Relaxed crystal structures

LiReO3 (R3c), relaxed in r2SCAN:
{"group": "R3c", "cell": {"a": 5.068, "c": 13.467}, "sites": [["Re", "6a", 0, 0, 0], ["Li", "6a", 0, 0, 0.2838], ["O", "18b", 0.6226, 0.0041, 0.2471]]}

LiReO3 (Pnma), relaxed in r2SCAN:
{"group": "Pnma", "cell": {"a": 5.359, "b": 7.363, "c": 5.088}, "sites": [["Li", "4c", 0.0126, 0.25, 0.9867], ["Re", "4b", 0, 0, 0.5], ["O", "4c", 0.4746, 0.25, 0.1281], ["O", "8d", 0.2962, 0.0578, 0.698]]}

LiRe2O6 (P42/mnm), relaxed in r2SCAN:
{"group": "P4_2/mnm", "cell": {"a": 4.632, "c": 8.476}, "sites": [["Li", "2a", 0, 0, 0], ["Re", "4e", 0, 0, 0.3468], ["O", "4f", 0.2814, 0.2814, 0], ["O", "8j", 0.2821, 0.2821, 0.3196]]}

Li2ReO4 (Cmce), relaxed in PBEsol:
{"group": "Cmce", "cell": {"a": 5.475, "b": 10.487, "c": 4.971}, "sites": [["Li", "8f", 0, 0.171, 0.4505], ["Re", "4a", 0, 0, 0], ["O", "8e", 0.25, 0.064, 0.25], ["O", "8f", 0, 0.1542, 0.8374]]}

Li2ReO4 (I41md), relaxed in r2SCAN:
{"group": "I4_1md", "cell": {"a": 6.282, "c": 6.692}, "sites": [["Li", "8b", 0, 0.2173, 0], ["Re", "4a", 0, 0, 0.4338], ["O", "8b", 0, 0.1897, 0.6917], ["O", "8b", 0, 0.2365, 0.2879]]}

Li2ReO4 (Cmce), relaxed in r2SCAN:
{"group": "Cmce", "cell": {"a": 5.485, "b": 10.457, "c": 4.982}, "sites": [["Li", "8f", 0, 0.1718, 0.4483], ["Re", "4a", 0, 0, 0], ["O", "8e", 0.25, 0.0669, 0.25], ["O", "8f", 0, 0.1526, 0.8335]]}

LiLaReO5 (C2/c), relaxed in r2SCAN:
{"group": "C2/c", "cell": {"a": 6.683, "b": 9.181, "c": 7.445, "beta": 114.63}, "sites": [["Re", "4b", 0, 0.5, 0], ["Li", "4e", 0, 0.1929, 0.25], ["La", "4e", 0, 0.8253, 0.25], ["O", "4e", 0, 0.5545, 0.25], ["O", "8f", 0.2085, 0.0498, 0.4116], ["O", "8f", 0.0967, 0.299, 0.0811]]}

ReO2 (P21/c), relaxed in r2SCAN:
{"group": "P2_1/c", "cell": {"a": 5.569, "b": 4.881, "c": 5.571, "beta": 120.8}, "sites": [["Re", "4e", 0.2324, 0.9929, 0.0175], ["O", "4e", 0.1198, 0.1995, 0.2498], ["O", "4e", 0.3887, 0.6818, 0.2947]]}

La2ReO6 (P21/c), relaxed in PBEsol:
{"group": "P2_1/c", "cell": {"a": 5.52, "b": 6.225, "c": 8.965, "beta": 121.83}, "sites": [["La", "4e", 0.2151, 0.0914, 0.7498], ["Re", "2d", 0.5, 0, 0.5], ["O", "4e", 0.155, 0.147, 0.4502], ["O", "4e", 0.3009, 0.7351, 0.4302], ["O", "4e", 0.3987, 0.0528, 0.2636]]}

La2ReO6 (P21/c), relaxed in r2SCAN:
{"group": "P2_1/c", "cell": {"a": 5.579, "b": 6.224, "c": 9.113, "beta": 121.49}, "sites": [["La", "4e", 0.2156, 0.0906, 0.7457], ["Re", "2d", 0.5, 0, 0.5], ["O", "4e", 0.1558, 0.148, 0.4483], ["O", "4e", 0.3044, 0.7398, 0.4317], ["O", "4e", 0.3998, 0.0541, 0.2652]]}
